Relaxed surfaces of Bi2NiO6 (P321)

Miller indices refer to the conventional cell with roughly a = 8.7 Å, c = 5.1 Å. A slab's termination, or an adsorbate's site, needn't be the most stable one. Unless it was free, the lattice is the bulk crystal's, which may come from another functional.

A (10-12) slab (30 Bi, 15 Ni and 90 O atoms), relaxed in r2SCAN+rVV10 with the first 47 atoms held:
135
Lattice="8.744 0 0 0 15.9807 0 0 0 26.1432" pbc="T T F"
O 4.255 8.651 10.963
O 5.525 6.055 11.362
Bi 6.203 2.441 11.513
O 2.974 5.652 11.498
O 0.03 6.105 11.473
Ni 4.372 10.431 11.513
Bi 7.724 10.431 11.513
O 2.974 15.211 11.528
O 0.03 14.758 11.553
O 5.525 14.808 11.664
O 4.617 3.76 12.135
O 4.255 12.212 12.063
Bi 1.27 0.356 12.215
O 1.339 12.511 12.31
O 7.375 12.56 12.293
Ni 4.372 0.069 12.378
Bi 2.696 7.68 12.439
O 7.493 3.72 12.623
O 1.368 3.528 12.688
O 3.121 9.967 12.819
O 5.74 10.158 12.755
Bi 7.068 6.006 13.003
O 3.003 1.127 13.149
O 5.711 1.175 13.133
Ni 0 13.618 13.065
Bi 5.642 13.33 13.227
O 0.245 9.926 13.307
O 8.627 1.474 13.379
O 1.153 14.859 13.779
Ni 0 3.255 13.93
Bi 3.352 3.255 13.93
O 7.346 8.034 13.944
Bi 1.831 11.245 13.93
O 7.346 14.456 13.915
O 4.402 14.909 13.89
O 4.402 7.582 13.97
O 1.153 7.631 14.08
O 8.627 5.036 14.48
Bi 5.642 9.16 14.632
O 0.245 12.564 14.552
O 5.711 5.334 14.726
O 3.003 5.383 14.71
Ni 0 8.873 14.794
Bi 7.068 0.504 14.856
O 3.121 12.524 15.04
O 5.74 12.332 15.104
O 1.368 2.982 15.171
O 5.129 13.384 6.824
Bi 1.283 15.338 7.44
O 4.613 2.569 7.722
O 1.452 11.128 7.685
Bi 2.671 6.401 7.838
O 1.451 1.733 8.035
Bi 6.479 3.613 7.984
O 2.931 8.406 8.041
O 7.691 10.868 8.039
Ni 4.633 14.447 7.957
O 7.504 1.828 8.083
O 5.618 8.927 8.221
Bi 5.629 11.13 8.312
O 3.226 15.671 8.302
Ni 0.125 12.135 8.416
O 1.395 13.521 8.516
O 5.755 15.646 8.487
O 0.034 8.435 8.619
O 7.428 13.163 8.78
Bi 3.343 1.733 9.112
O 4.336 6.018 9.124
O 7.333 6.402 9.144
Bi 1.669 9.651 9.1
O 0.113 15.838 9.073
Ni 0.088 1.672 9.314
O 1.19 6.083 9.251
O 4.6 13.302 9.263
O 8.642 3.481 9.586
O 3.017 3.77 9.837
Bi 5.723 7.608 9.75
O 5.822 3.807 9.967
Ni 8.701 7.294 10.008
O 0.503 11.439 9.998
Bi 7.078 14.861 10.002
O 3.19 10.869 10.147
O 5.81 10.808 10.41
O 1.497 1.585 10.535
Bi 2.677 13.118 10.478
O 7.589 1.182 10.635
Ni 4.371 4.846 10.657
O 4.581 1.176 10.809
Bi 1.218 4.504 10.822
O 1.291 8.408 10.804
O 7.396 8.236 10.92
O 7.543 2.681 15.178
Ni 4.361 6.446 15.486
Bi 1.292 6.146 15.646
O 1.377 9.945 15.566
O 7.384 10.036 15.562
Bi 2.585 14.691 15.593
O 4.771 2.775 15.659
O 4.237 10.27 15.733
O 0.154 0.071 16.103
O 3.058 0.825 16.186
Bi 7.652 12.252 16.179
O 2.963 7.316 16.332
O 5.6 7.723 16.27
O 8.714 7.753 16.315
Ni 4.327 12.066 16.302
Bi 6.307 4.061 16.369
O 5.74 0.617 16.757
O 4.237 13.843 16.843
O 7.21 14.147 16.931
Bi 1.221 1.762 16.983
O 4.56 5.394 16.976
O 1.101 13.811 17.071
Ni 4.337 1.751 17.184
Bi 2.801 9.416 17.329
O 2.964 11.596 17.402
O 2.896 2.839 17.62
O 1.311 5.323 17.611
O 5.609 11.743 17.646
Ni 8.639 15.12 17.64
Bi 7.168 8.004 17.725
O 8.489 11.394 17.812
O 5.759 10.369 17.947
Ni 8.462 4.683 18.066
O 0.062 2.999 18.166
O 5.275 3.102 18.203
Bi 5.488 15.11 18.278
O 1.178 0.177 18.36
O 7.391 6.052 18.35
O 4.099 0.709 18.636
Bi 3.644 4.487 18.588
O 4.739 9.855 18.673
Bi 1.444 12.183 18.757
O 7.513 15.79 18.784
O 1.629 10.073 18.993

A (0001) slab (18 Bi, 9 Ni and 54 O atoms), relaxed in r2SCAN+rVV10 with the first 36 atoms held:
81
Lattice="8.744 0 0 -4.372 7.5726 0 0 0 29.8798" pbc="T T F"
O -0.117 1.512 12.001
O 3.121 6.715 12.001
O -3.004 6.918 12.001
O 5.711 1.717 12.33
O 3.003 1.768 12.33
O 4.402 4.088 12.33
O 1.153 4.1 12.45
O -1.398 4.525 12.45
O 0.245 6.521 12.45
Ni 4.372 2.524 13.399
Bi 6.203 0 13.461
Bi 1.27 2.2 13.461
Ni 0 5.048 13.523
Bi -3.102 5.372 13.461
O 4.617 1.051 14.472
O 2.974 3.048 14.472
O 5.525 3.473 14.472
O 0.03 3.485 14.592
O -1.369 5.805 14.592
O 1.339 5.856 14.592
O 1.368 0.655 14.921
O 7.493 0.857 14.921
O 4.255 6.06 14.921
Ni 0 0 16.011
Bi 3.352 0 16.011
Bi -1.676 2.903 16.011
Bi 2.696 4.67 16.011
O -0.117 1.512 17.1
O 3.121 6.715 17.1
O -3.004 6.918 17.1
O 5.711 1.717 17.429
O 3.003 1.768 17.429
O 4.402 4.088 17.429
O 1.153 4.1 17.55
O -1.398 4.525 17.55
O 0.245 6.521 17.55
O 4.304 4.117 7.267
O 5.953 2.114 7.406
O 0.103 6.261 7.467
Bi 6.224 0.119 8.173
Ni 4.509 2.657 8.289
Bi 5.472 5.56 8.251
Bi 1.096 2.094 8.433
Ni 0.036 5.198 8.766
O 2.833 3.007 9.081
O 4.579 1.02 9.171
O 5.402 3.691 9.423
O 0.145 3.529 9.603
O -1.446 5.539 9.642
O 1.316 5.99 9.639
O 7.554 0.944 9.8
O 1.379 0.635 9.886
O 4.181 6.091 9.851
Ni 8.724 0.012 10.933
Bi -1.683 2.928 10.886
Bi 2.726 4.632 10.863
Bi -0.995 7.571 10.893
Bi 6.185 0.014 18.543
Bi 1.295 2.214 18.531
Ni 4.371 2.529 18.528
Ni -0.002 5.048 18.625
Bi 5.642 5.335 18.566
O 4.573 1.021 19.594
O 2.963 3.084 19.613
O 5.573 3.444 19.605
O 1.418 0.48 19.686
O -0.005 3.479 19.681
O -1.325 5.81 19.74
O 1.333 5.829 19.707
O 7.54 0.979 19.799
O 4.066 6.026 19.756
Ni 4.376 7.539 20.843
Bi -1.298 7.531 21.047
Bi -1.379 2.734 21.142
Bi 2.668 4.939 21.113
O 0.199 1.499 21.784
O -3.087 6.668 21.781
O 3.031 6.887 21.854
O 0.296 4.37 22.235
O 0.21 6.504 22.771
O -0.106 5.286 23.139

A (01-12) slab (30 Bi, 15 Ni and 90 O atoms), relaxed in r2SCAN+rVV10 with the first 54 atoms held:
135
Lattice="8.744 0 0 0 15.9807 0 0 0 26.3102" pbc="T T F"
O 8.499 8.944 10.94
Bi 6.048 13.183 11.137
O 0.117 0.542 11.162
O 3.004 9.463 11.239
Ni 4.372 4.853 11.317
O 5.623 9.271 11.304
Bi 7.474 4.526 11.361
O 3.033 0.453 11.539
O 5.741 0.405 11.555
O 1.398 7.052 11.577
O 7.591 6.649 11.713
O 4.342 6.676 11.831
Bi 2.541 2.441 12.063
Bi 1.02 10.431 12.063
Ni 4.372 10.431 12.063
O 4.342 14.187 12.296
O 7.591 14.214 12.414
O 1.398 13.811 12.549
O 3.033 4.429 12.587
O 5.741 4.478 12.571
Ni 4.372 0.029 12.81
Bi 7.474 0.356 12.765
O 5.623 11.592 12.822
O 3.004 11.4 12.887
O 0.117 4.34 12.964
Bi 6.048 7.68 12.989
O 8.499 11.919 13.186
O 4.127 1.767 13.356
Bi 1.676 6.006 13.553
O 4.489 9.346 13.578
O 1.251 2.095 13.721
O 7.376 2.286 13.656
Ni 0 13.657 13.733
Bi 3.102 13.33 13.777
O 1.369 9.209 13.972
O 7.405 9.257 13.955
O 5.77 15.856 13.994
O 3.219 15.453 14.129
O 8.714 15.48 14.247
Ni 0 3.255 14.48
Bi 5.392 3.255 14.48
Bi 6.913 11.245 14.48
O 8.714 7.01 14.712
O 3.219 7.038 14.83
O 5.77 6.635 14.966
O 7.405 13.233 15.004
O 1.369 13.282 14.987
O 1.251 4.415 15.239
Ni 0 8.833 15.226
Bi 3.102 9.16 15.182
O 7.376 4.223 15.303
Bi 1.676 0.504 15.406
O 4.489 13.144 15.381
O 4.127 4.743 15.603
Bi 2.229 1.202 7.228
Bi 1.081 9.033 7.462
O 6.295 9.39 7.626
O 4.4 12.771 7.63
O 4.043 0.238 7.777
O 4.737 3.061 7.817
Ni 4.624 9.26 7.795
O 1.324 12.433 7.821
Bi 7.649 14.591 7.79
O 3.321 2.959 7.912
O 7.422 12.478 7.925
O 2.925 9.897 8.016
O 0.532 2.628 8.085
Ni 4.29 14.472 8.056
Bi 6.03 6.145 8.322
O 4.414 7.573 8.359
O 8.74 10.322 8.592
O 7.529 0.725 8.801
Bi 1.645 4.421 8.802
O 5.831 14.797 8.87
O 1.397 0.504 9.03
O 1.223 7.594 8.969
Bi 3.02 11.928 8.988
Ni 0.03 12.124 9.073
O 7.306 7.55 9.21
O 3.221 14.089 9.432
Bi 5.489 1.53 9.503
Ni 0.091 1.681 9.617
O 8.614 13.909 9.558
Bi 6.935 9.707 9.682
O 8.673 5.381 9.822
O 3.204 5.331 9.985
O 5.773 5.112 10.092
O 7.364 2.71 10.258
Bi 3.096 7.549 10.347
O 1.426 11.856 10.326
O 1.28 2.943 10.444
Ni 8.708 7.198 10.393
O 7.554 11.586 10.426
O 4.506 11.491 10.492
Bi 1.581 14.906 10.663
O 4.21 3.066 10.808
O 8.568 10.638 15.779
O 0.078 2.097 15.932
Bi 6.038 14.743 15.876
O 3.021 11.073 16.009
O 3.074 2.062 16.075
O 5.668 10.808 16.063
Bi 7.446 6.161 16.244
Ni 4.393 6.457 16.174
O 5.667 1.851 16.293
O 1.419 8.56 16.351
O 7.511 8.374 16.525
O 4.377 8.3 16.733
Ni 4.444 11.984 16.854
O 4.216 15.598 16.886
O 7.803 15.647 16.925
Bi 2.576 4.021 16.957
Bi 1.21 11.802 17.192
Ni 4.231 1.431 17.419
O 5.713 6.028 17.387
O 2.962 6.165 17.41
O 5.659 13.214 17.56
Bi 7.328 1.737 17.652
O 0.125 6.182 17.719
Bi 5.957 9.344 17.722
O 3.127 12.913 17.708
O 0.365 13.53 18.025
Ni 0.373 15.291 18.095
O 4.042 3.075 18.157
Bi 1.471 7.685 18.233
O 4.615 10.86 18.267
O 8.374 3.721 18.356
O 0.884 3.513 18.548
O 1.206 10.274 18.471
O 2.193 15.623 18.505
O 2.696 0.908 18.606
O 5.538 0.915 18.632
Bi 4.265 14.475 18.707
O 0.003 0.796 18.904
O 6.777 8.696 19.331
